Relaxed structures from a DFT study of an adlayer of atomic Si on Ir(211)

They can include metastable forms and reference structures, such as a clean host or a free molecule. Learned potentials proposed many of the starting structures, and made any amorphous part.

A slab (Ir72Si12), relaxed in rev-vdW-DF2 with the first 36 atoms held:
84
Lattice="10.5678 0 0 -2.1136 10.3543 0 0 0 25" pbc="T T F"
Ir 9.511 0.863 6
Ir 7.397 2.589 6
Ir 5.284 4.314 6
Ir 3.17 6.04 6
Ir 1.057 7.766 6
Ir -1.057 9.492 6
Ir 3.523 0 6.788
Ir 1.409 1.726 6.788
Ir -0.705 3.451 6.788
Ir 7.75 5.177 6.788
Ir 5.636 6.903 6.788
Ir 3.523 8.629 6.788
Ir 5.988 0.863 7.575
Ir 3.875 2.589 7.575
Ir 1.761 4.314 7.575
Ir -0.352 6.04 7.575
Ir 8.102 7.766 7.575
Ir 5.988 9.492 7.575
Ir 0 0 8.363
Ir 8.454 1.726 8.363
Ir 6.341 3.451 8.363
Ir 4.227 5.177 8.363
Ir 2.114 6.903 8.363
Ir 0 8.629 8.363
Ir 2.466 0.863 9.151
Ir 0.352 2.589 9.151
Ir 8.806 4.314 9.151
Ir 6.693 6.04 9.151
Ir 4.579 7.766 9.151
Ir 2.466 9.492 9.151
Ir 7.045 0 9.938
Ir 4.932 1.726 9.938
Ir 2.818 3.451 9.938
Ir 0.705 5.177 9.938
Ir -1.409 6.903 9.938
Ir 7.045 8.629 9.938
Ir 9.495 0.856 10.644
Ir 5.275 4.301 10.649
Ir 1.05 7.755 10.638
Ir -1.065 9.484 10.642
Ir 7.387 2.582 10.652
Ir 3.167 6.023 10.654
Ir 1.41 1.725 11.501
Ir 9.859 3.449 11.506
Ir 7.746 5.172 11.512
Ir 5.636 6.9 11.511
Ir 3.515 8.623 11.513
Ir 1.406 10.346 11.499
Ir 5.984 0.852 12.278
Ir 3.865 2.586 12.268
Ir 1.754 4.308 12.291
Ir -0.36 6.024 12.287
Ir 8.098 7.763 12.285
Ir 5.976 9.489 12.28
Ir 0.003 0.025 12.987
Ir 8.466 1.758 13.022
Ir 6.348 3.47 13.021
Ir 4.262 5.194 13.028
Ir 2.126 6.903 13.002
Ir 0.009 8.646 12.986
Ir 2.397 0.799 13.97
Ir 0.287 2.535 13.996
Ir 6.68 6.027 13.999
Ir 4.534 7.695 14
Ir 2.391 9.388 14.018
Ir 8.772 4.297 14.086
Ir 4.933 1.728 14.644
Ir 0.744 5.232 14.686
Ir -1.308 7.002 14.699
Ir 7.12 8.749 14.718
Ir 7.069 0.038 14.797
Ir 2.867 3.501 14.764
Si 9.452 0.816 15.093
Si 7.283 2.435 15.061
Si 5.174 4.144 15.11
Si 3.102 5.968 15.081
Si 1.002 7.662 15.111
Si -1.083 9.454 15.073
Si 7.333 4.705 16.057
Si 2.979 1.526 16.232
Si 0.822 3.386 16.222
Si 5.152 8.372 16.251
Si 2.941 10.173 16.252
Si 7.51 7.035 16.355

A slab (Ir72Si14), relaxed in rev-vdW-DF2 with the first 36 atoms held:
86
Lattice="10.5678 0 0 -2.1136 10.3543 0 0 0 25" pbc="T T F"
Ir 9.511 0.863 6
Ir 7.397 2.589 6
Ir 5.284 4.314 6
Ir 3.17 6.04 6
Ir 1.057 7.766 6
Ir -1.057 9.492 6
Ir 3.523 0 6.788
Ir 1.409 1.726 6.788
Ir -0.705 3.451 6.788
Ir 7.75 5.177 6.788
Ir 5.636 6.903 6.788
Ir 3.523 8.629 6.788
Ir 5.988 0.863 7.575
Ir 3.875 2.589 7.575
Ir 1.761 4.314 7.575
Ir -0.352 6.04 7.575
Ir 8.102 7.766 7.575
Ir 5.988 9.492 7.575
Ir 0 0 8.363
Ir 8.454 1.726 8.363
Ir 6.341 3.451 8.363
Ir 4.227 5.177 8.363
Ir 2.114 6.903 8.363
Ir 0 8.629 8.363
Ir 2.466 0.863 9.151
Ir 0.352 2.589 9.151
Ir 8.806 4.314 9.151
Ir 6.693 6.04 9.151
Ir 4.579 7.766 9.151
Ir 2.466 9.492 9.151
Ir 7.045 0 9.938
Ir 4.932 1.726 9.938
Ir 2.818 3.451 9.938
Ir 0.705 5.177 9.938
Ir -1.409 6.903 9.938
Ir 7.045 8.629 9.938
Ir 9.497 0.859 10.646
Ir -1.058 9.477 10.646
Ir 7.388 2.582 10.658
Ir 5.275 4.307 10.659
Ir 3.165 6.03 10.659
Ir 1.052 7.755 10.658
Ir 1.412 1.729 11.501
Ir 9.849 3.453 11.518
Ir 7.749 5.176 11.503
Ir 5.632 6.898 11.545
Ir 3.522 8.628 11.503
Ir 1.413 10.34 11.518
Ir 5.989 0.849 12.272
Ir 3.867 2.592 12.26
Ir 1.767 4.307 12.261
Ir -0.366 6.038 12.273
Ir 8.105 7.753 12.269
Ir 5.975 9.492 12.269
Ir 0.002 0.003 12.97
Ir 8.455 1.738 13.025
Ir 6.348 3.475 13.017
Ir 2.136 6.914 13.017
Ir 0.012 8.632 13.025
Ir 4.251 5.206 13.063
Ir 2.399 0.789 13.954
Ir 0.294 2.508 13.953
Ir 6.672 6.014 14.045
Ir 8.744 4.257 14.11
Ir 4.557 7.737 14.054
Ir 2.423 9.419 14.104
Ir 4.943 1.744 14.591
Ir 0.72 5.192 14.591
Ir 7.117 8.717 14.605
Ir 2.828 3.464 14.883
Ir 7.193 0.159 14.995
Ir -1.281 7.079 14.994
Si 9.542 0.809 15.112
Si 7.278 2.502 15.091
Si 5.139 4.144 15.095
Si 3.033 5.864 15.096
Si 0.997 7.631 15.09
Si -1.116 9.511 15.111
Si 3.013 1.416 16.228
Si 0.784 3.235 16.228
Si 5.149 0.08 16.344
Si 7.211 4.608 16.254
Si -0.951 5.061 16.347
Si 7.297 6.997 16.342
Si 3.07 7.989 16.256
Si 5.396 8.549 16.345

A slab (Ir72Si14), relaxed in rev-vdW-DF2 with the first 36 atoms held:
86
Lattice="10.5678 0 0 -2.1136 10.3543 0 0 0 25" pbc="T T F"
Ir 9.511 0.863 6
Ir 7.397 2.589 6
Ir 5.284 4.314 6
Ir 3.17 6.04 6
Ir 1.057 7.766 6
Ir -1.057 9.492 6
Ir 3.523 0 6.788
Ir 1.409 1.726 6.788
Ir -0.705 3.451 6.788
Ir 7.75 5.177 6.788
Ir 5.636 6.903 6.788
Ir 3.523 8.629 6.788
Ir 5.988 0.863 7.575
Ir 3.875 2.589 7.575
Ir 1.761 4.314 7.575
Ir -0.352 6.04 7.575
Ir 8.102 7.766 7.575
Ir 5.988 9.492 7.575
Ir 0 0 8.363
Ir 8.454 1.726 8.363
Ir 6.341 3.451 8.363
Ir 4.227 5.177 8.363
Ir 2.114 6.903 8.363
Ir 0 8.629 8.363
Ir 2.466 0.863 9.151
Ir 0.352 2.589 9.151
Ir 8.806 4.314 9.151
Ir 6.693 6.04 9.151
Ir 4.579 7.766 9.151
Ir 2.466 9.492 9.151
Ir 7.045 0 9.938
Ir 4.932 1.726 9.938
Ir 2.818 3.451 9.938
Ir 0.705 5.177 9.938
Ir -1.409 6.903 9.938
Ir 7.045 8.629 9.938
Ir 9.504 0.854 10.651
Ir 7.392 2.586 10.661
Ir 5.276 4.305 10.652
Ir 3.162 6.029 10.662
Ir 1.049 7.756 10.652
Ir -1.058 9.486 10.661
Ir 3.531 0.006 11.495
Ir 1.401 1.72 11.525
Ir 9.859 3.443 11.525
Ir 7.753 5.187 11.495
Ir 5.646 6.9 11.494
Ir 3.517 8.638 11.495
Ir 5.984 0.863 12.283
Ir 3.872 2.584 12.287
Ir 1.758 4.311 12.281
Ir -0.357 6.037 12.288
Ir 8.103 7.762 12.283
Ir 5.988 9.491 12.275
Ir 0.007 0.022 13.035
Ir 8.474 1.738 13.035
Ir 6.356 3.493 13.002
Ir 4.262 5.194 13.025
Ir 2.123 6.94 13.026
Ir 0.038 8.652 13.001
Ir 4.521 7.695 13.904
Ir 2.397 0.763 14.047
Ir 8.723 4.228 14.043
Ir 0.285 2.508 14.149
Ir 6.633 5.998 14.083
Ir 2.436 9.425 14.082
Ir 2.828 3.484 14.644
Ir 0.734 5.194 14.646
Ir 7.059 0.02 14.678
Ir 5.002 1.795 14.666
Ir -1.356 6.987 14.666
Ir 7.061 8.647 14.678
Si 9.351 0.667 15.109
Si 7.287 2.452 15.076
Si 5.098 4.166 15.146
Si 3.063 5.906 15.093
Si 0.947 7.554 15.145
Si -1.17 9.356 15.076
Si 5.089 8.393 16.147
Si 3.867 0.451 16.206
Si 1.984 1.903 16.179
Si -0.649 4.048 16.177
Si 8.122 5.605 16.205
Si 5.802 6.015 16.465
Si 2.617 8.614 16.465
Si -0.259 1.837 16.89

A slab (Ir72Si14), relaxed in rev-vdW-DF2 with the first 36 atoms held:
86
Lattice="10.5678 0 0 -2.1136 10.3543 0 0 0 25" pbc="T T F"
Ir 9.511 0.863 6
Ir 7.397 2.589 6
Ir 5.284 4.314 6
Ir 3.17 6.04 6
Ir 1.057 7.766 6
Ir -1.057 9.492 6
Ir 3.523 0 6.788
Ir 1.409 1.726 6.788
Ir -0.705 3.451 6.788
Ir 7.75 5.177 6.788
Ir 5.636 6.903 6.788
Ir 3.523 8.629 6.788
Ir 5.988 0.863 7.575
Ir 3.875 2.589 7.575
Ir 1.761 4.314 7.575
Ir -0.352 6.04 7.575
Ir 8.102 7.766 7.575
Ir 5.988 9.492 7.575
Ir 0 0 8.363
Ir 8.454 1.726 8.363
Ir 6.341 3.451 8.363
Ir 4.227 5.177 8.363
Ir 2.114 6.903 8.363
Ir 0 8.629 8.363
Ir 2.466 0.863 9.151
Ir 0.352 2.589 9.151
Ir 8.806 4.314 9.151
Ir 6.693 6.04 9.151
Ir 4.579 7.766 9.151
Ir 2.466 9.492 9.151
Ir 7.045 0 9.938
Ir 4.932 1.726 9.938
Ir 2.818 3.451 9.938
Ir 0.705 5.177 9.938
Ir -1.409 6.903 9.938
Ir 7.045 8.629 9.938
Ir 9.502 0.851 10.644
Ir 7.385 2.581 10.647
Ir -1.062 9.478 10.647
Ir 5.265 4.311 10.653
Ir 3.167 6.036 10.663
Ir 1.058 7.747 10.653
Ir 1.402 1.72 11.502
Ir 9.859 3.443 11.502
Ir 7.747 5.184 11.508
Ir 5.631 6.905 11.51
Ir 3.526 8.624 11.51
Ir 1.416 10.353 11.508
Ir 5.983 0.855 12.28
Ir 3.867 2.593 12.258
Ir 1.758 4.31 12.268
Ir -0.347 6.033 12.258
Ir 8.095 7.759 12.28
Ir 5.972 9.471 12.308
Ir 8.445 1.729 12.995
Ir 6.346 3.493 13.001
Ir 0.04 8.642 13.002
Ir -2.108 10.346 12.995
Ir 4.236 5.215 13.051
Ir 2.149 6.919 13.051
Ir 2.417 0.767 13.976
Ir 0.271 2.489 13.98
Ir 8.723 4.247 13.976
Ir 6.666 6.051 13.971
Ir 2.482 9.468 13.971
Ir 4.53 7.706 14.373
Ir 4.965 1.813 14.675
Ir 2.798 3.446 14.685
Ir 0.703 5.157 14.687
Ir -1.33 6.953 14.675
Ir 7.145 0.154 14.865
Ir 7.176 8.756 14.864
Si 9.487 0.833 15.078
Si 7.349 2.576 15.083
Si 5.143 4.146 15.069
Si 0.92 7.594 15.069
Si -1.06 9.442 15.083
Si 2.998 5.829 15.157
Si 2.947 1.503 16.227
Si 0.848 3.195 16.244
Si 9.337 4.914 16.228
Si 5.185 0.156 16.332
Si 5.33 6.154 16.254
Si 7.57 6.838 16.332
Si 2.85 8.179 16.255
Si 5.402 8.773 16.545

A slab (Ir72Si14), relaxed in rev-vdW-DF2 with the first 36 atoms held:
86
Lattice="10.5678 0 0 -2.1136 10.3543 0 0 0 25" pbc="T T F"
Ir 9.511 0.863 6
Ir 7.397 2.589 6
Ir 5.284 4.314 6
Ir 3.17 6.04 6
Ir 1.057 7.766 6
Ir -1.057 9.492 6
Ir 3.523 0 6.788
Ir 1.409 1.726 6.788
Ir -0.705 3.451 6.788
Ir 7.75 5.177 6.788
Ir 5.636 6.903 6.788
Ir 3.523 8.629 6.788
Ir 5.988 0.863 7.575
Ir 3.875 2.589 7.575
Ir 1.761 4.314 7.575
Ir -0.352 6.04 7.575
Ir 8.102 7.766 7.575
Ir 5.988 9.492 7.575
Ir 0 0 8.363
Ir 8.454 1.726 8.363
Ir 6.341 3.451 8.363
Ir 4.227 5.177 8.363
Ir 2.114 6.903 8.363
Ir 0 8.629 8.363
Ir 2.466 0.863 9.151
Ir 0.352 2.589 9.151
Ir 8.806 4.314 9.151
Ir 6.693 6.04 9.151
Ir 4.579 7.766 9.151
Ir 2.466 9.492 9.151
Ir 7.045 0 9.938
Ir 4.932 1.726 9.938
Ir 2.818 3.451 9.938
Ir 0.705 5.177 9.938
Ir -1.409 6.903 9.938
Ir 7.045 8.629 9.938
Ir 9.504 0.855 10.648
Ir 7.391 2.576 10.664
Ir 5.274 4.31 10.656
Ir 3.162 6.033 10.658
Ir 1.054 7.755 10.664
Ir -1.064 9.484 10.668
Ir 1.395 1.724 11.503
Ir -0.698 3.447 11.499
Ir 7.745 5.19 11.508
Ir 5.638 6.902 11.476
Ir 3.512 8.63 11.512
Ir 1.407 10.347 11.52
Ir 5.981 0.865 12.307
Ir 3.878 2.585 12.275
Ir 1.753 4.308 12.262
Ir -0.351 6.028 12.264
Ir 8.096 7.755 12.293
Ir 5.996 9.494 12.277
Ir 0.005 0.025 13.025
Ir 8.484 1.746 13.012
Ir 6.342 3.499 13.004
Ir 4.238 5.22 13.023
Ir 0.024 8.626 13.038
Ir 2.145 6.927 13.08
Ir 8.716 4.245 13.938
Ir 4.578 7.775 13.871
Ir 2.401 0.771 13.995
Ir 0.239 2.501 14.196
Ir 6.58 5.964 14.225
Ir 2.424 9.431 14.155
Ir 2.813 3.453 14.589
Ir 0.702 5.166 14.649
Ir 7.11 0.059 14.662
Ir 5.007 1.802 14.699
Ir -1.377 6.919 14.713
Ir 7.124 8.667 14.721
Si 7.321 2.5 15.076
Si 5.12 4.163 15.116
Si 2.99 5.762 15.137
Si 0.919 7.553 15.11
Si -1.133 9.387 15.085
Si 9.353 0.682 15.199
Si 3.603 0.583 16.145
Si 4.158 8.794 16.093
Si 1.786 2.104 16.206
Si 9.442 4.844 16.155
Si 5.017 6.561 16.154
Si 7.463 6.894 16.405
Si 10.045 2.425 16.639
Si 1.909 8.735 16.854

A slab (Ir72Si18), relaxed in rev-vdW-DF2 with the first 36 atoms held:
90
Lattice="10.5678 0 0 -2.1136 10.3543 0 0 0 25" pbc="T T F"
Ir 9.511 0.863 6
Ir 7.397 2.589 6
Ir 5.284 4.314 6
Ir 3.17 6.04 6
Ir 1.057 7.766 6
Ir -1.057 9.492 6
Ir 3.523 0 6.788
Ir 1.409 1.726 6.788
Ir -0.705 3.451 6.788
Ir 7.75 5.177 6.788
Ir 5.636 6.903 6.788
Ir 3.523 8.629 6.788
Ir 5.988 0.863 7.575
Ir 3.875 2.589 7.575
Ir 1.761 4.314 7.575
Ir -0.352 6.04 7.575
Ir 8.102 7.766 7.575
Ir 5.988 9.492 7.575
Ir 0 0 8.363
Ir 8.454 1.726 8.363
Ir 6.341 3.451 8.363
Ir 4.227 5.177 8.363
Ir 2.114 6.903 8.363
Ir 0 8.629 8.363
Ir 2.466 0.863 9.151
Ir 0.352 2.589 9.151
Ir 8.806 4.314 9.151
Ir 6.693 6.04 9.151
Ir 4.579 7.766 9.151
Ir 2.466 9.492 9.151
Ir 7.045 0 9.938
Ir 4.932 1.726 9.938
Ir 2.818 3.451 9.938
Ir 0.705 5.177 9.938
Ir -1.409 6.903 9.938
Ir 7.045 8.629 9.938
Ir 9.508 0.852 10.663
Ir 7.396 2.579 10.658
Ir 5.274 4.311 10.658
Ir 3.16 6.035 10.663
Ir 1.051 7.758 10.665
Ir -1.064 9.484 10.665
Ir 1.413 1.724 11.513
Ir -0.706 3.452 11.513
Ir 7.749 5.176 11.498
Ir 5.637 6.902 11.513
Ir 3.52 8.632 11.513
Ir 1.4 10.343 11.517
Ir 5.982 0.856 12.27
Ir 3.87 2.581 12.27
Ir 1.754 4.306 12.281
Ir -0.35 6.03 12.273
Ir 8.091 7.766 12.274
Ir 5.982 9.483 12.281
Ir 0.009 0.034 13.019
Ir 8.481 1.752 13.025
Ir 6.358 3.474 13.018
Ir 4.247 5.209 13.026
Ir 2.145 6.918 13.02
Ir -0.002 8.626 13.068
Ir 0.314 2.573 14.002
Ir 4.573 7.726 14.002
Ir 2.368 0.779 14.078
Ir 8.771 4.244 14.077
Ir 6.631 5.993 14.075
Ir 2.405 9.379 14.077
Ir 9.138 6.877 14.634
Ir 7.079 0.045 14.689
Ir 2.854 3.494 14.69
Ir 0.756 5.244 14.665
Ir 7.101 8.695 14.667
Ir 4.926 1.72 14.754
Si 9.36 0.699 15.09
Si 7.256 2.454 15.058
Si 5.178 4.149 15.059
Si 3.038 5.857 15.092
Si 0.915 7.642 15.154
Si -1.149 9.327 15.155
Si 1.821 1.927 16.129
Si 7.317 4.649 16.126
Si 3.633 9.082 16.134
Si 3.641 0.151 16.175
Si -0.758 4.627 16.346
Si 6.797 7.087 16.347
Si -0.405 2.259 16.617
Si 4.407 6.966 16.606
Si 6.123 1.015 16.942
Si 3.99 2.739 16.943
Si 9.055 6.778 17.133
Si 0.097 8.745 17.119

A slab (Ir72Si18), relaxed in rev-vdW-DF2 with the first 36 atoms held:
90
Lattice="10.5678 0 0 -2.1136 10.3543 0 0 0 25" pbc="T T F"
Ir 9.511 0.863 6
Ir 7.397 2.589 6
Ir 5.284 4.314 6
Ir 3.17 6.04 6
Ir 1.057 7.766 6
Ir -1.057 9.492 6
Ir 3.523 0 6.788
Ir 1.409 1.726 6.788
Ir -0.705 3.451 6.788
Ir 7.75 5.177 6.788
Ir 5.636 6.903 6.788
Ir 3.523 8.629 6.788
Ir 5.988 0.863 7.575
Ir 3.875 2.589 7.575
Ir 1.761 4.314 7.575
Ir -0.352 6.04 7.575
Ir 8.102 7.766 7.575
Ir 5.988 9.492 7.575
Ir 0 0 8.363
Ir 8.454 1.726 8.363
Ir 6.341 3.451 8.363
Ir 4.227 5.177 8.363
Ir 2.114 6.903 8.363
Ir 0 8.629 8.363
Ir 2.466 0.863 9.151
Ir 0.352 2.589 9.151
Ir 8.806 4.314 9.151
Ir 6.693 6.04 9.151
Ir 4.579 7.766 9.151
Ir 2.466 9.492 9.151
Ir 7.045 0 9.938
Ir 4.932 1.726 9.938
Ir 2.818 3.451 9.938
Ir 0.705 5.177 9.938
Ir -1.409 6.903 9.938
Ir 7.045 8.629 9.938
Ir 3.163 6.037 10.65
Ir 9.496 0.846 10.667
Ir 7.391 2.571 10.675
Ir 5.282 4.301 10.66
Ir 1.051 7.76 10.665
Ir -1.063 9.482 10.659
Ir 1.411 1.722 11.488
Ir 9.862 3.45 11.499
Ir 7.757 5.164 11.498
Ir 5.643 6.89 11.497
Ir 3.531 8.632 11.513
Ir 1.402 10.348 11.528
Ir 1.763 4.329 12.245
Ir 5.975 0.851 12.296
Ir 3.87 2.583 12.291
Ir -0.359 6.043 12.278
Ir 8.12 7.754 12.274
Ir 5.975 9.494 12.29
Ir -0.002 0.019 13.036
Ir 8.453 1.73 13.028
Ir 6.349 3.449 13.043
Ir 4.222 5.201 13.024
Ir 2.131 6.928 13.015
Ir -0.007 8.629 13.07
Ir 0.351 2.584 13.873
Ir 2.43 0.827 13.967
Ir 8.763 4.266 14.008
Ir 6.658 5.995 13.951
Ir 4.545 7.759 13.955
Ir 2.393 9.427 14.12
Ir 7.026 8.6 14.575
Ir 2.866 3.501 14.736
Ir 0.774 5.23 14.678
Ir -1.413 6.949 14.811
Ir 5.022 1.777 14.88
Ir 7.363 0.232 15.078
Si 5.24 4.308 15.058
Si 3.071 5.892 15.12
Si 0.971 7.609 15.119
Si -1.229 9.49 15.11
Si 9.717 1.006 15.156
Si 7.391 2.651 15.175
Si 3.743 8.886 15.984
Si 3.498 0.174 16.082
Si 6.392 6.924 16.143
Si 0.885 3.18 16.184
Si 9.537 4.825 16.201
Si 3.42 2.513 16.839
Si 6.941 9.745 16.794
Si 5.955 0.735 16.986
Si 4.142 6.837 17.033
Si -0.326 8.371 16.998
Si 5.824 3.136 17.113
Si 8.525 6.647 17.249

A slab (Ir72Si18), relaxed in rev-vdW-DF2 with the first 36 atoms held:
90
Lattice="10.5678 0 0 -2.1136 10.3543 0 0 0 25" pbc="T T F"
Ir 9.511 0.863 6
Ir 7.397 2.589 6
Ir 5.284 4.314 6
Ir 3.17 6.04 6
Ir 1.057 7.766 6
Ir -1.057 9.492 6
Ir 3.523 0 6.788
Ir 1.409 1.726 6.788
Ir -0.705 3.451 6.788
Ir 7.75 5.177 6.788
Ir 5.636 6.903 6.788
Ir 3.523 8.629 6.788
Ir 5.988 0.863 7.575
Ir 3.875 2.589 7.575
Ir 1.761 4.314 7.575
Ir -0.352 6.04 7.575
Ir 8.102 7.766 7.575
Ir 5.988 9.492 7.575
Ir 0 0 8.363
Ir 8.454 1.726 8.363
Ir 6.341 3.451 8.363
Ir 4.227 5.177 8.363
Ir 2.114 6.903 8.363
Ir 0 8.629 8.363
Ir 2.466 0.863 9.151
Ir 0.352 2.589 9.151
Ir 8.806 4.314 9.151
Ir 6.693 6.04 9.151
Ir 4.579 7.766 9.151
Ir 2.466 9.492 9.151
Ir 7.045 0 9.938
Ir 4.932 1.726 9.938
Ir 2.818 3.451 9.938
Ir 0.705 5.177 9.938
Ir -1.409 6.903 9.938
Ir 7.045 8.629 9.938
Ir 9.506 0.849 10.662
Ir 7.399 2.577 10.664
Ir 5.277 4.312 10.656
Ir 3.168 6.032 10.651
Ir 1.047 7.76 10.672
Ir -1.065 9.48 10.66
Ir 1.428 1.709 11.5
Ir -0.708 3.461 11.502
Ir 7.751 5.176 11.501
Ir 5.635 6.901 11.52
Ir 3.533 8.629 11.515
Ir 1.397 10.345 11.523
Ir 1.779 4.316 12.247
Ir 5.987 0.85 12.261
Ir 3.87 2.583 12.281
Ir -0.359 6.033 12.293
Ir 8.11 7.757 12.29
Ir 5.972 9.491 12.285
Ir 10.563 0.015 13.031
Ir 8.457 1.738 13.03
Ir 6.347 3.462 13.014
Ir 2.144 6.898 12.994
Ir 4.256 5.205 13.052
Ir -0.018 8.637 13.051
Ir 0.338 2.602 13.834
Ir 6.679 6.019 13.994
Ir 4.559 7.734 14.04
Ir 2.391 9.386 14.021
Ir 8.777 4.314 14.126
Ir 2.353 0.799 14.205
Ir 7.032 8.636 14.591
Ir 4.969 1.647 14.655
Ir 0.794 5.247 14.732
Ir 2.87 3.447 14.778
Ir -1.359 7.057 14.938
Si 7.277 2.534 15.038
Si 5.141 4.076 15.049
Ir 7.31 0.206 15.106
Si 9.663 1.021 15.111
Si 3.099 5.838 15.12
Si 1.015 7.621 15.072
Si -1.274 9.539 15.188
Si 3.673 9.02 16.044
Si 0.555 3.176 16.15
Si 1.528 10.295 16.147
Si 7.196 4.629 16.154
Si 6.789 7.056 16.32
Si -0.931 5.018 16.389
Si 2.551 1.997 16.605
Si 4.398 6.95 16.708
Si 6.901 9.835 16.828
Si 5.773 1.042 16.961
Si -0.112 8.556 17.002
Si 8.852 6.882 17.593

A slab (Ir72Si18), relaxed in rev-vdW-DF2 with the first 36 atoms held:
90
Lattice="10.5678 0 0 -2.1136 10.3543 0 0 0 25" pbc="T T F"
Ir 9.511 0.863 6
Ir 7.397 2.589 6
Ir 5.284 4.314 6
Ir 3.17 6.04 6
Ir 1.057 7.766 6
Ir -1.057 9.492 6
Ir 3.523 0 6.788
Ir 1.409 1.726 6.788
Ir -0.705 3.451 6.788
Ir 7.75 5.177 6.788
Ir 5.636 6.903 6.788
Ir 3.523 8.629 6.788
Ir 5.988 0.863 7.575
Ir 3.875 2.589 7.575
Ir 1.761 4.314 7.575
Ir -0.352 6.04 7.575
Ir 8.102 7.766 7.575
Ir 5.988 9.492 7.575
Ir 0 0 8.363
Ir 8.454 1.726 8.363
Ir 6.341 3.451 8.363
Ir 4.227 5.177 8.363
Ir 2.114 6.903 8.363
Ir 0 8.629 8.363
Ir 2.466 0.863 9.151
Ir 0.352 2.589 9.151
Ir 8.806 4.314 9.151
Ir 6.693 6.04 9.151
Ir 4.579 7.766 9.151
Ir 2.466 9.492 9.151
Ir 7.045 0 9.938
Ir 4.932 1.726 9.938
Ir 2.818 3.451 9.938
Ir 0.705 5.177 9.938
Ir -1.409 6.903 9.938
Ir 7.045 8.629 9.938
Ir 9.51 0.851 10.657
Ir 7.39 2.582 10.65
Ir 5.273 4.315 10.658
Ir 3.16 6.036 10.67
Ir 1.057 7.755 10.669
Ir -1.062 9.475 10.655
Ir 1.408 1.723 11.511
Ir -0.704 3.447 11.518
Ir 7.749 5.175 11.498
Ir 5.641 6.911 11.52
Ir 3.523 8.639 11.521
Ir 1.398 10.341 11.517
Ir 5.976 0.86 12.262
Ir 3.872 2.591 12.265
Ir 1.758 4.308 12.287
Ir -0.347 6.028 12.276
Ir 8.094 7.754 12.275
Ir 5.978 9.479 12.288
Ir 0.006 0.008 12.99
Ir 8.454 1.739 13.004
Ir 6.347 3.482 13.011
Ir 4.257 5.226 13.042
Ir 2.159 6.922 13.046
Ir 0.001 8.619 13.059
Ir 2.374 0.776 14.006
Ir 8.778 4.268 14.02
Ir 4.608 7.785 13.961
Ir 0.315 2.557 14.061
Ir 6.63 6.001 14.124
Ir 2.406 9.375 14.133
Ir 4.921 1.687 14.633
Ir 2.864 3.461 14.648
Ir 9.153 6.877 14.627
Ir 0.748 5.225 14.681
Ir 7.144 8.743 14.816
Ir 7.118 0.105 15
Si 9.441 0.82 14.972
Si 7.234 2.468 15.013
Si 5.14 4.101 15.08
Si 3.026 5.794 15.121
Si -1.086 9.336 15.146
Si 0.941 7.62 15.161
Si 7.329 4.561 16.125
Si 3.568 0.228 16.189
Si 1.921 1.967 16.155
Si -0.758 4.454 16.321
Si 3.494 9.099 16.261
Si 4.496 7.026 16.417
Si 6.903 6.995 16.414
Si -0.336 2.092 16.802
Si 6.415 9.783 16.941
Si 5.794 1.13 16.985
Si 9.179 6.683 17.114
Si 0.121 8.698 17.134

A slab (Ir72Si24), relaxed in rev-vdW-DF2 with the first 36 atoms held:
96
Lattice="10.5678 0 0 -2.1136 10.3543 0 0 0 25" pbc="T T F"
Ir 9.511 0.863 6
Ir 7.397 2.589 6
Ir 5.284 4.314 6
Ir 3.17 6.04 6
Ir 1.057 7.766 6
Ir -1.057 9.492 6
Ir 3.523 0 6.788
Ir 1.409 1.726 6.788
Ir -0.705 3.451 6.788
Ir 7.75 5.177 6.788
Ir 5.636 6.903 6.788
Ir 3.523 8.629 6.788
Ir 5.988 0.863 7.575
Ir 3.875 2.589 7.575
Ir 1.761 4.314 7.575
Ir -0.352 6.04 7.575
Ir 8.102 7.766 7.575
Ir 5.988 9.492 7.575
Ir 0 0 8.363
Ir 8.454 1.726 8.363
Ir 6.341 3.451 8.363
Ir 4.227 5.177 8.363
Ir 2.114 6.903 8.363
Ir 0 8.629 8.363
Ir 2.466 0.863 9.151
Ir 0.352 2.589 9.151
Ir 8.806 4.314 9.151
Ir 6.693 6.04 9.151
Ir 4.579 7.766 9.151
Ir 2.466 9.492 9.151
Ir 7.045 0 9.938
Ir 4.932 1.726 9.938
Ir 2.818 3.451 9.938
Ir 0.705 5.177 9.938
Ir -1.409 6.903 9.938
Ir 7.045 8.629 9.938
Ir 9.505 0.855 10.669
Ir 7.391 2.581 10.669
Ir 5.278 4.307 10.669
Ir 3.164 6.033 10.669
Ir 1.051 7.758 10.669
Ir -1.063 9.484 10.669
Ir 1.405 1.722 11.504
Ir 9.86 3.447 11.504
Ir 7.746 5.173 11.504
Ir 5.633 6.899 11.504
Ir 3.519 8.624 11.504
Ir 1.406 10.35 11.504
Ir 5.983 0.856 12.272
Ir 3.869 2.582 12.272
Ir 1.755 4.307 12.272
Ir -0.358 6.033 12.272
Ir 8.096 7.759 12.272
Ir 5.983 9.485 12.272
Ir 0.009 0.012 13.041
Ir 8.463 1.737 13.041
Ir 6.35 3.463 13.041
Ir 4.236 5.189 13.041
Ir 2.123 6.914 13.041
Ir 0.009 8.64 13.041
Ir 2.424 0.812 14.04
Ir 0.31 2.537 14.04
Ir 8.764 4.263 14.04
Ir 6.651 5.989 14.04
Ir 4.537 7.715 14.039
Ir 2.424 9.44 14.04
Ir 7.091 0.057 14.694
Ir 4.977 1.781 14.693
Ir 2.864 3.508 14.694
Ir 0.75 5.233 14.693
Ir -1.364 6.959 14.694
Ir 7.091 8.685 14.693
Si 9.42 0.752 15.157
Si 7.306 2.478 15.158
Si 5.193 4.203 15.157
Si 3.079 5.929 15.158
Si 0.966 7.655 15.157
Si -1.147 9.381 15.158
Si 3.605 0.101 16.038
Si 1.493 1.828 16.038
Si -0.62 3.555 16.038
Si 7.832 5.278 16.038
Si 5.718 7.006 16.038
Si 3.608 8.732 16.038
Si 7.053 0.009 17.198
Si 4.938 1.736 17.195
Si 2.826 3.46 17.197
Si 0.711 5.186 17.198
Si -1.404 6.913 17.196
Si 7.054 8.636 17.196
Si 0.173 0.22 17.331
Si 8.634 1.94 17.331
Si 6.516 3.673 17.332
Si 4.407 5.393 17.331
Si 2.287 7.123 17.331
Si 0.181 8.844 17.332
